Relaxed structures: PtNiSb4

Films of PtNiSb4 with (110) faces were cut to different thicknesses. Each has the bulk's composition, and bare surfaces. Indices refer to the conventional cell of the ordered crystal (P2/m). The in-plane lattice was held at the bulk's, and all atoms relaxed.

PtNiSb4 (P2/m), relaxed in r2SCAN+rVV10:
{"group": "P2/m", "cell": {"a": 5.286, "b": 3.953, "c": 6.389, "beta": 90.56}, "sites": [["Ni", "1a", 0, 0, 0], ["Pt", "1h", 0.5, 0.5, 0.5], ["Sb", "2m", 0.2052, 0, 0.3566], ["Sb", "2n", 0.2753, 0.5, 0.8721]]}

The (110) surface of PtNiSb4 (P2/m), 6.3 Å film, relaxed in r2SCAN:
12
Lattice="6.4105 -0.0036 0 -0.0517 6.6295 0 0 0 17.5855" pbc="T T F"
Sb 4.208 2.759 6.693
Sb 5.513 5.952 6.752
Pt 3.298 0.462 7.52
Ni 6.322 3.739 7.623
Sb 2.265 4.62 7.72
Sb 0.85 1.388 7.817
Sb 5.461 4.719 9.768
Sb 4.046 1.487 9.866
Ni -0.011 2.367 9.963
Pt 3.013 5.644 10.066
Sb 0.798 0.155 10.834
Sb 2.103 3.347 10.893

The (110) surface of PtNiSb4 (P2/m), 6.3 Å film, relaxed in PBEsol:
12
Lattice="6.3788 0.0006 0 -0.0471 6.5775 0 0 0 17.5855" pbc="T T F"
Sb 4.211 2.71 6.712
Sb 5.487 5.871 6.759
Pt 3.286 0.428 7.533
Ni 6.302 3.684 7.642
Sb 2.255 4.549 7.734
Sb 0.852 1.348 7.83
Sb 5.432 4.715 9.755
Sb 4.029 1.514 9.851
Ni 6.361 2.379 9.944
Pt 2.998 5.635 10.053
Sb 0.797 0.192 10.826
Sb 2.073 3.352 10.874

The (110) surface of PtNiSb4 (P2/m), 6.3 Å film, relaxed in r2SCAN+rVV10:
12
Lattice="6.3887 0.0003 0 -0.0475 6.5979 0 0 0 17.5855" pbc="T T F"
Sb 4.198 2.745 6.691
Sb 5.502 5.923 6.747
Pt 3.288 0.456 7.524
Ni 6.306 3.72 7.625
Sb 2.261 4.591 7.725
Sb 0.848 1.376 7.824
Sb 5.446 4.706 9.761
Sb 4.032 1.49 9.861
Ni -0.012 2.361 9.961
Pt 3.006 5.625 10.061
Sb 0.792 0.158 10.838
Sb 2.095 3.336 10.894

The (110) surface of PtNiSb4 (P2/m), 9.5 Å film, relaxed in r2SCAN:
18
Lattice="6.4105 -0.0036 0 -0.0517 6.6295 0 0 0 20.7417" pbc="T T F"
Sb 4.153 2.916 6.602
Sb 5.498 6.129 6.721
Pt 3.239 0.595 7.413
Ni 6.32 3.893 7.441
Sb 2.278 4.756 7.748
Sb 0.794 1.546 7.842
Sb 5.49 4.187 9.718
Sb 4.118 0.953 9.802
Ni 6.361 1.86 10.371
Pt 3.13 5.176 10.371
Sb 2.194 2.771 10.939
Sb 0.77 6.166 11.024
Sb 5.518 2.177 12.899
Sb 3.983 5.597 12.994
Pt 3.073 3.129 13.328
Ni 6.352 6.456 13.301
Sb 0.763 4.224 14.021
Sb 2.16 0.808 14.14

The (110) surface of PtNiSb4 (P2/m), 9.5 Å film, relaxed in PBEsol:
18
Lattice="6.3788 0.0006 0 -0.0471 6.5775 0 0 0 20.7417" pbc="T T F"
Sb 4.149 2.718 6.65
Sb 5.461 5.905 6.789
Pt 3.211 0.419 7.472
Ni 6.3 3.687 7.496
Sb 2.263 4.549 7.786
Sb 0.788 1.374 7.895
Sb 5.461 4.154 9.73
Sb 4.111 0.95 9.816
Ni 6.331 1.849 10.371
Pt 3.118 5.138 10.371
Sb 2.173 2.748 10.926
Sb 0.775 6.122 11.012
Sb 5.496 2.324 12.847
Sb 3.973 5.727 12.956
Ni 6.363 0.012 13.246
Pt 3.073 3.28 13.27
Sb 0.775 4.371 13.953
Sb 2.134 0.98 14.091

The (110) surface of PtNiSb4 (P2/m), 9.5 Å film, relaxed in r2SCAN+rVV10:
18
Lattice="6.3887 0.0003 0 -0.0475 6.5979 0 0 0 20.7417" pbc="T T F"
Sb 4.143 2.873 6.612
Sb 5.484 6.073 6.735
Pt 3.227 0.562 7.429
Ni 6.303 3.846 7.453
Sb 2.271 4.702 7.76
Sb 0.792 1.51 7.859
Sb 5.475 4.171 9.72
Sb 4.107 0.953 9.806
Ni 6.341 1.855 10.371
Pt 3.123 5.154 10.371
Sb 2.186 2.757 10.936
Sb 0.77 6.137 11.021
Sb 5.501 2.2 12.883
Sb 3.975 5.606 12.981
Pt 3.067 3.148 13.312
Ni 6.332 6.462 13.288
Sb 0.761 4.235 14.006
Sb 2.151 0.836 14.129

The (110) surface of PtNiSb4 (P2/m), 12.6 Å film, relaxed in r2SCAN:
24
Lattice="6.4105 -0.0036 0 -0.0517 6.6295 0 0 0 23.8979" pbc="T T F"
Sb 4.123 3.033 6.618
Sb 5.504 6.244 6.669
Pt 3.234 0.693 7.372
Ni 6.299 4.001 7.417
Sb 2.241 4.87 7.749
Sb 0.79 1.641 7.818
Sb 5.465 4.135 9.706
Sb 4.122 0.914 9.773
Ni 6.384 1.815 10.376
Pt 3.098 5.138 10.378
Sb 2.239 2.696 11.003
Sb 0.708 6.09 11.058
Sb 5.554 1.88 12.84
Sb 4.024 5.274 12.895
Pt 3.164 2.832 13.52
Ni 6.289 6.151 13.522
Sb 2.192 0.427 14.125
Sb 0.797 3.835 14.192
Sb 4.021 3.1 16.148
Sb 5.472 6.329 16.08
Pt 3.08 0.647 16.526
Ni 6.374 3.965 16.481
Sb 0.758 1.726 17.229
Sb 2.139 4.937 17.28

The (110) surface of PtNiSb4 (P2/m), 12.6 Å film, relaxed in PBEsol:
24
Lattice="6.3788 0.0006 0 -0.0471 6.5775 0 0 0 23.8979" pbc="T T F"
Sb 4.114 2.983 6.661
Sb 5.47 6.166 6.72
Pt 3.204 0.66 7.4
Ni 6.277 3.942 7.439
Sb 2.221 4.805 7.787
Sb 0.785 1.609 7.865
Sb 5.429 4.099 9.716
Sb 4.116 0.913 9.787
Ni 6.356 1.808 10.386
Pt 3.078 5.104 10.387
Sb 2.218 2.676 11.016
Sb 0.705 6.047 11.071
Sb 5.531 1.865 12.827
Sb 4.018 5.235 12.882
Pt 3.158 2.807 13.511
Ni 6.259 6.104 13.511
Sb 2.167 0.421 14.111
Sb 0.807 3.813 14.182
Sb 5.451 6.303 16.033
Sb 4.016 3.107 16.111
Pt 3.079 0.674 16.498
Ni 6.339 3.97 16.459
Sb 0.767 1.746 17.178
Sb 2.122 4.928 17.237

The (110) surface of PtNiSb4 (P2/m), 12.6 Å film, relaxed in r2SCAN+rVV10:
24
Lattice="6.3887 0.0003 0 -0.0475 6.5979 0 0 0 23.8979" pbc="T T F"
Sb 4.114 3.014 6.631
Sb 5.491 6.211 6.684
Pt 3.222 0.683 7.389
Ni 6.283 3.977 7.43
Sb 0.789 1.627 7.84
Sb 2.236 4.839 7.766
Sb 5.45 4.118 9.712
Sb 4.111 0.915 9.782
Ni 6.363 1.811 10.383
Pt 3.091 5.116 10.382
Sb 2.229 2.684 11.008
Sb 0.71 6.061 11.062
Sb 5.536 1.875 12.836
Sb 4.017 5.252 12.89
Pt 3.155 2.82 13.515
Ni 6.272 6.125 13.515
Sb 2.182 0.423 14.116
Sb 0.795 3.818 14.186
Sb 4.01 3.097 16.132
Sb 5.457 6.309 16.058
Pt 3.071 0.654 16.509
Ni 6.351 3.959 16.468
Sb 0.755 1.725 17.214
Sb 2.132 4.922 17.267
